Relaxed surfaces of MnTiO4 (P21/c)

Miller indices refer to the conventional cell with roughly a = 5.4 Å, b = 4.6 Å, c = 5.4 Å, beta = 114.1°. A slab's termination, or an adsorbate's site, needn't be the most stable one. Unless it was free, the lattice is the bulk crystal's, which may come from another functional.

A (11-1) slab (12 Mn, 48 O and 12 Ti atoms), relaxed in r2SCAN:
72
Lattice="6.9832 0 0 -2.1635 10.5915 0 0 0 23.5874" pbc="T T F"
O 3.564 0.037 7.415
O 4.594 2.618 7.433
O -1.01 5.333 7.415
O 0.021 7.914 7.433
O 0.135 3.092 8.385
Ti 5.288 3.983 8.408
O 3.454 4.852 8.441
O 2.545 8.388 8.385
Ti 0.715 9.279 8.408
O -1.119 10.147 8.441
O 5.868 0.548 8.544
O 2.297 2.1 8.531
O 1.295 5.844 8.544
O 4.707 7.395 8.531
Mn 4.088 1.325 8.607
Mn -0.486 6.621 8.607
Mn 0.591 1.332 8.725
Ti 1.79 3.958 8.736
Mn 3.001 6.628 8.725
Ti 4.2 9.254 8.736
O 4.674 2.64 9.902
O -1.075 5.292 9.876
O 0.101 7.935 9.902
O 1.335 10.588 9.876
O 0.611 1.352 10.525
O 3.021 6.648 10.525
O 1.717 3.942 10.567
O 4.127 9.238 10.567
O 5.237 0.836 11.816
O 2.9 1.896 11.785
Mn 1.174 2.643 11.794
Mn 4.666 2.643 11.794
O -0.551 3.39 11.802
O 4.095 4.451 11.771
Ti 2.379 5.291 11.794
Ti 5.871 5.291 11.794
O 0.663 6.132 11.816
O 5.309 7.192 11.785
Mn 0.092 7.939 11.794
Mn 3.584 7.939 11.794
O 1.859 8.686 11.802
O -0.478 9.746 11.771
Ti 1.297 10.587 11.794
Ti 4.789 10.587 11.794
O 0.631 1.344 13.021
O 3.041 6.64 13.021
O 1.738 3.935 13.062
O 4.148 9.23 13.062
O 4.657 2.647 13.685
O 5.834 5.291 13.711
O 0.084 7.943 13.685
O 1.26 10.587 13.711
Ti 0.558 1.329 14.852
Mn 1.758 3.955 14.862
Ti 2.968 6.624 14.852
Mn 4.168 9.25 14.862
Mn 5.244 3.961 14.98
O 3.463 4.739 15.044
Mn 0.671 9.257 14.98
O -1.11 10.034 15.044
O 5.877 0.435 15.146
O 0.052 3.187 15.056
O 1.304 5.731 15.146
O 2.461 8.483 15.056
Ti 4.043 1.304 15.18
O 2.214 2.195 15.202
Ti -0.53 6.599 15.18
O 4.624 7.49 15.202
O 4.737 2.669 16.154
O 5.768 5.25 16.173
O 0.164 7.965 16.154
O 1.194 10.546 16.173

A (11-1) slab with OH added as an adsorbate (1 H, 12 Mn, 49 O and 12 Ti atoms, net moment 1 μB), relaxed in r2SCAN with the first 44 atoms held:
74
Lattice="6.9832 0 0 -2.1635 10.5915 0 0 0 23.5874" pbc="T T F"
O 3.564 0.037 6.165
O 4.594 2.618 6.183
O -1.01 5.333 6.165
O 0.021 7.914 6.183
O 0.135 3.092 7.135
O 2.545 8.388 7.135
Ti 5.288 3.983 7.158
O 3.454 4.852 7.191
Ti 0.715 9.279 7.158
O -1.119 10.147 7.191
O 5.868 0.548 7.294
O 2.297 2.1 7.281
O 1.295 5.844 7.294
O 4.707 7.395 7.281
Mn 4.088 1.325 7.357
Mn -0.486 6.621 7.357
Mn 0.591 1.332 7.475
Ti 1.79 3.958 7.486
Mn 3.001 6.628 7.475
Ti 4.2 9.254 7.486
O -1.075 5.292 8.626
O 1.335 10.588 8.626
O 4.674 2.64 8.652
O 0.101 7.935 8.652
O 0.611 1.352 9.275
O 1.717 3.942 9.317
O 3.021 6.648 9.275
O 4.127 9.238 9.317
O 2.9 1.896 10.535
Mn 1.174 2.643 10.544
Mn 4.666 2.643 10.544
O 4.095 4.451 10.521
Ti 2.379 5.291 10.544
Ti 5.871 5.291 10.544
O 5.309 7.192 10.535
Mn 0.092 7.939 10.544
Mn 3.584 7.939 10.544
O -0.478 9.746 10.521
Ti 1.297 10.587 10.544
Ti 4.789 10.587 10.544
O 5.237 0.836 10.566
O -0.551 3.39 10.552
O 0.663 6.132 10.566
O 1.859 8.686 10.552
O 4.148 9.228 11.731
O 0.646 1.348 11.767
O 1.741 3.936 11.82
O 3.031 6.633 11.78
O 3.444 0.01 12.517
O 4.641 2.645 12.455
O 5.808 5.297 12.499
O 0.088 7.951 12.48
Ti 0.586 1.306 13.599
Mn 1.731 3.965 13.624
Ti 2.994 6.631 13.608
Mn 5.227 3.927 13.667
O 0.031 3.198 13.775
O 3.451 4.734 13.8
Ti -0.448 6.75 13.846
Mn 0.718 9.313 13.788
Mn 4.183 9.259 13.772
O -1.054 10.081 13.841
O 5.903 0.504 13.945
O 1.272 5.741 13.928
O 2.446 8.453 13.862
Ti 4.069 1.322 13.976
O 2.22 2.223 13.999
O 4.642 7.411 13.993
O 4.753 2.715 14.95
O 5.736 5.217 15.03
O 0.139 7.986 14.961
O 1.255 10.561 14.988
O -0.51 4.657 16.109
H 5.926 3.866 16.283

A (11-1) slab with OH added as an adsorbate (1 H, 12 Mn, 49 O and 12 Ti atoms, net moment 1 μB), relaxed in r2SCAN with the first 44 atoms held:
74
Lattice="6.9832 0 0 -2.1635 10.5915 0 0 0 23.5874" pbc="T T F"
O 3.564 0.037 6.165
O 4.594 2.618 6.183
O -1.01 5.333 6.165
O 0.021 7.914 6.183
O 0.135 3.092 7.135
O 2.545 8.388 7.135
Ti 5.288 3.983 7.158
O 3.454 4.852 7.191
Ti 0.715 9.279 7.158
O -1.119 10.147 7.191
O 5.868 0.548 7.294
O 2.297 2.1 7.281
O 1.295 5.844 7.294
O 4.707 7.395 7.281
Mn 4.088 1.325 7.357
Mn -0.486 6.621 7.357
Mn 0.591 1.332 7.475
Ti 1.79 3.958 7.486
Mn 3.001 6.628 7.475
Ti 4.2 9.254 7.486
O -1.075 5.292 8.626
O 1.335 10.588 8.626
O 4.674 2.64 8.652
O 0.101 7.935 8.652
O 0.611 1.352 9.275
O 1.717 3.942 9.317
O 3.021 6.648 9.275
O 4.127 9.238 9.317
O 2.9 1.896 10.535
Mn 1.174 2.643 10.544
Mn 4.666 2.643 10.544
O 4.095 4.451 10.521
Ti 2.379 5.291 10.544
Ti 5.871 5.291 10.544
O 5.309 7.192 10.535
Mn 0.092 7.939 10.544
Mn 3.584 7.939 10.544
O -0.478 9.746 10.521
Ti 1.297 10.587 10.544
Ti 4.789 10.587 10.544
O 5.237 0.836 10.566
O -0.551 3.39 10.552
O 0.663 6.132 10.566
O 1.859 8.686 10.552
O 3.034 6.634 11.727
O 0.633 1.343 11.778
O 1.733 3.903 11.803
O 4.159 9.253 11.802
O 0.073 7.954 12.447
O 3.421 0.018 12.496
O 4.662 2.665 12.46
O 5.819 5.223 12.468
Ti 0.57 1.316 13.603
Mn 1.748 3.951 13.584
Mn 4.167 9.241 13.58
O 1.243 5.692 13.748
Mn 0.698 9.258 13.745
O 3.439 4.7 13.831
Ti -0.501 6.658 13.79
O 2.475 8.524 13.753
O -1.093 10.032 13.82
O 5.874 0.449 13.89
Ti 4.026 1.259 13.888
O 0.048 3.175 13.862
Mn 5.227 3.962 13.852
O 4.675 7.512 13.852
O 2.229 2.178 13.958
Ti 2.956 6.61 14.044
O 4.758 2.696 14.901
O 5.714 5.244 14.871
O 0.22 7.906 14.896
O 1.226 10.541 14.942
O 2.766 6.709 15.815
H 1.992 7.168 16.173

A (11-1) slab with OH added as an adsorbate (1 H, 12 Mn, 49 O and 12 Ti atoms, net moment 1 μB), relaxed in r2SCAN with the first 44 atoms held:
74
Lattice="6.9832 0 0 -2.1635 10.5915 0 0 0 23.5874" pbc="T T F"
O 3.564 0.037 6.165
O 4.594 2.618 6.183
O -1.01 5.333 6.165
O 0.021 7.914 6.183
O 0.135 3.092 7.135
O 2.545 8.388 7.135
Ti 5.288 3.983 7.158
O 3.454 4.852 7.191
Ti 0.715 9.279 7.158
O -1.119 10.147 7.191
O 5.868 0.548 7.294
O 2.297 2.1 7.281
O 1.295 5.844 7.294
O 4.707 7.395 7.281
Mn 4.088 1.325 7.357
Mn -0.486 6.621 7.357
Mn 0.591 1.332 7.475
Ti 1.79 3.958 7.486
Mn 3.001 6.628 7.475
Ti 4.2 9.254 7.486
O -1.075 5.292 8.626
O 1.335 10.588 8.626
O 4.674 2.64 8.652
O 0.101 7.935 8.652
O 0.611 1.352 9.275
O 1.717 3.942 9.317
O 3.021 6.648 9.275
O 4.127 9.238 9.317
O 2.9 1.896 10.535
Mn 1.174 2.643 10.544
Mn 4.666 2.643 10.544
O 4.095 4.451 10.521
Ti 2.379 5.291 10.544
Ti 5.871 5.291 10.544
O 5.309 7.192 10.535
Mn 0.092 7.939 10.544
Mn 3.584 7.939 10.544
O -0.478 9.746 10.521
Ti 1.297 10.587 10.544
Ti 4.789 10.587 10.544
O 5.237 0.836 10.566
O -0.551 3.39 10.552
O 0.663 6.132 10.566
O 1.859 8.686 10.552
O 1.73 3.937 11.732
O 0.626 1.335 11.776
O 3.057 6.642 11.779
O 4.156 9.229 11.815
O 3.415 0.004 12.487
O 4.641 2.637 12.486
O 5.835 5.284 12.513
O 0.079 7.95 12.472
Ti 0.546 1.349 13.602
Ti 2.969 6.616 13.616
Mn 4.186 9.251 13.61
Mn 0.693 9.287 13.671
O 0.004 3.145 13.847
Mn 5.212 3.907 13.775
Mn 1.749 3.96 13.776
O 3.484 4.773 13.849
O 2.464 8.494 13.764
O -1.099 10.018 13.8
O 5.869 0.414 13.925
O 1.294 5.817 13.945
Ti -0.578 6.462 13.881
Ti 4.021 1.292 13.982
O 2.194 2.13 14.016
O 4.655 7.493 13.992
O 4.69 2.657 14.967
O 5.804 5.226 14.978
O 0.115 8.038 15.041
O 1.232 10.479 14.967
O 1.091 7.826 16.058
H 1.293 8.757 16.275

A (11-1) slab with OH added as an adsorbate (1 H, 12 Mn, 49 O and 12 Ti atoms, net moment 1 μB), relaxed in r2SCAN with the first 44 atoms held:
74
Lattice="6.9832 0 0 -2.1635 10.5915 0 0 0 23.5874" pbc="T T F"
O 3.564 0.037 6.165
O 4.594 2.618 6.183
O -1.01 5.333 6.165
O 0.021 7.914 6.183
O 0.135 3.092 7.135
O 2.545 8.388 7.135
Ti 5.288 3.983 7.158
O 3.454 4.852 7.191
Ti 0.715 9.279 7.158
O -1.119 10.147 7.191
O 5.868 0.548 7.294
O 2.297 2.1 7.281
O 1.295 5.844 7.294
O 4.707 7.395 7.281
Mn 4.088 1.325 7.357
Mn -0.486 6.621 7.357
Mn 0.591 1.332 7.475
Ti 1.79 3.958 7.486
Mn 3.001 6.628 7.475
Ti 4.2 9.254 7.486
O -1.075 5.292 8.626
O 1.335 10.588 8.626
O 4.674 2.64 8.652
O 0.101 7.935 8.652
O 0.611 1.352 9.275
O 1.717 3.942 9.317
O 3.021 6.648 9.275
O 4.127 9.238 9.317
O 2.9 1.896 10.535
Mn 1.174 2.643 10.544
Mn 4.666 2.643 10.544
O 4.095 4.451 10.521
Ti 2.379 5.291 10.544
Ti 5.871 5.291 10.544
O 5.309 7.192 10.535
Mn 0.092 7.939 10.544
Mn 3.584 7.939 10.544
O -0.478 9.746 10.521
Ti 1.297 10.587 10.544
Ti 4.789 10.587 10.544
O 5.237 0.836 10.566
O -0.551 3.39 10.552
O 0.663 6.132 10.566
O 1.859 8.686 10.552
O 0.626 1.328 11.762
O 1.745 3.939 11.77
O 3.061 6.653 11.761
O 4.148 9.233 11.824
O 0.074 7.982 12.446
O 4.647 2.644 12.464
O 5.806 5.317 12.488
O 1.248 10.527 12.478
Ti 0.57 1.349 13.589
Ti 2.983 6.606 13.591
Mn 4.163 9.262 13.623
O 0.01 3.162 13.76
Mn 5.249 3.981 13.755
O 3.496 4.789 13.815
O 1.292 5.816 13.758
Ti -0.541 6.588 13.847
O 5.85 0.441 13.888
Ti 4.071 1.388 13.863
O 2.223 2.141 13.889
Mn 1.737 3.979 13.864
O 2.473 8.497 13.864
Mn 0.682 9.288 13.86
O -1.116 10.045 13.858
O 4.654 7.507 13.957
O 4.704 2.677 14.92
O 5.874 5.25 14.93
O 0.194 8.012 14.883
O 1.185 10.523 14.91
O 1.638 4.048 15.637
H 0.74 4.349 15.861

A (11-1) slab (12 Mn, 48 O and 12 Ti atoms), relaxed in HSE06+D4 with the first 44 atoms held:
72
Lattice="6.9832 0 0 -2.1635 10.5915 0 0 0 23.5874" pbc="T T F"
O 3.564 0.037 6.165
O 4.594 2.618 6.183
O -1.01 5.333 6.165
O 0.021 7.914 6.183
O 0.135 3.092 7.135
O 2.545 8.388 7.135
Ti 5.288 3.983 7.158
O 3.454 4.852 7.191
Ti 0.715 9.279 7.158
O -1.119 10.147 7.191
O 5.868 0.548 7.294
O 2.297 2.1 7.281
O 1.295 5.844 7.294
O 4.707 7.395 7.281
Mn 4.088 1.325 7.357
Mn -0.486 6.621 7.357
Mn 0.591 1.332 7.475
Ti 1.79 3.958 7.486
Mn 3.001 6.628 7.475
Ti 4.2 9.254 7.486
O -1.075 5.292 8.626
O 1.335 10.588 8.626
O 4.674 2.64 8.652
O 0.101 7.935 8.652
O 0.611 1.352 9.275
O 1.717 3.942 9.317
O 3.021 6.648 9.275
O 4.127 9.238 9.317
O 2.9 1.896 10.535
Mn 1.174 2.643 10.544
Mn 4.666 2.643 10.544
O 4.095 4.451 10.521
Ti 2.379 5.291 10.544
Ti 5.871 5.291 10.544
O 5.309 7.192 10.535
Mn 0.092 7.939 10.544
Mn 3.584 7.939 10.544
O -0.478 9.746 10.521
Ti 1.297 10.587 10.544
Ti 4.789 10.587 10.544
O 5.237 0.836 10.566
O -0.551 3.39 10.552
O 0.663 6.132 10.566
O 1.859 8.686 10.552
O 0.63 1.343 11.748
O 3.04 6.639 11.748
O 1.737 3.936 11.797
O 4.147 9.232 11.797
O 4.66 2.644 12.417
O 5.833 5.29 12.437
O 0.087 7.94 12.417
O 1.259 10.586 12.437
Ti 0.56 1.326 13.568
Mn 1.757 3.951 13.585
Ti 2.97 6.622 13.568
Mn 4.167 9.247 13.585
Mn 5.244 3.96 13.696
Mn 0.67 9.256 13.696
O 5.886 0.432 13.841
O 0.06 3.177 13.77
O 3.458 4.744 13.756
O 1.313 5.727 13.841
O 2.469 8.473 13.77
O -1.116 10.04 13.756
Ti 4.047 1.303 13.891
O 2.208 2.194 13.896
Ti -0.526 6.599 13.891
O 4.618 7.49 13.896
O 4.73 2.665 14.853
O 5.779 5.253 14.869
O 0.156 7.961 14.853
O 1.205 10.549 14.869

A (11-1) slab with OH added as an adsorbate (1 H, 12 Mn, 49 O and 12 Ti atoms, net moment 1 μB), relaxed in HSE06+D4 with the first 44 atoms held:
74
Lattice="6.9832 0 0 -2.1635 10.5915 0 0 0 23.5874" pbc="T T F"
O 3.564 0.037 6.165
O 4.594 2.618 6.183
O -1.01 5.333 6.165
O 0.021 7.914 6.183
O 0.135 3.092 7.135
O 2.545 8.388 7.135
Ti 5.288 3.983 7.158
O 3.454 4.852 7.191
Ti 0.715 9.279 7.158
O -1.119 10.147 7.191
O 5.868 0.548 7.294
O 2.297 2.1 7.281
O 1.295 5.844 7.294
O 4.707 7.395 7.281
Mn 4.088 1.325 7.357
Mn -0.486 6.621 7.357
Mn 0.591 1.332 7.475
Ti 1.79 3.958 7.486
Mn 3.001 6.628 7.475
Ti 4.2 9.254 7.486
O -1.075 5.292 8.626
O 1.335 10.588 8.626
O 4.674 2.64 8.652
O 0.101 7.935 8.652
O 0.611 1.352 9.275
O 1.717 3.942 9.317
O 3.021 6.648 9.275
O 4.127 9.238 9.317
O 2.9 1.896 10.535
Mn 1.174 2.643 10.544
Mn 4.666 2.643 10.544
O 4.095 4.451 10.521
Ti 2.379 5.291 10.544
Ti 5.871 5.291 10.544
O 5.309 7.192 10.535
Mn 0.092 7.939 10.544
Mn 3.584 7.939 10.544
O -0.478 9.746 10.521
Ti 1.297 10.587 10.544
Ti 4.789 10.587 10.544
O 5.237 0.836 10.566
O -0.551 3.39 10.552
O 0.663 6.132 10.566
O 1.859 8.686 10.552
O 0.645 1.346 11.748
O 4.149 9.235 11.695
O 1.739 3.938 11.803
O 3.032 6.634 11.757
O 4.647 2.641 12.442
O 3.451 0.005 12.497
O 5.812 5.293 12.477
O 0.094 7.951 12.465
Ti 0.589 1.293 13.571
Mn 5.23 3.926 13.638
Mn 1.732 3.963 13.6
Ti 3.009 6.643 13.577
O 0.042 3.191 13.747
O 3.451 4.741 13.759
Ti -0.435 6.75 13.817
O 2.452 8.443 13.837
Mn 0.725 9.314 13.754
Mn 4.189 9.258 13.772
O -1.046 10.089 13.812
O 5.914 0.507 13.916
Ti 4.08 1.321 13.938
O 2.215 2.219 13.947
O 1.287 5.743 13.88
O 4.647 7.408 13.952
O 4.743 2.712 14.901
O 0.135 7.981 14.915
O 1.269 10.562 14.937
O 5.744 5.213 14.981
O -0.537 4.666 16.069
H 5.889 3.894 16.264
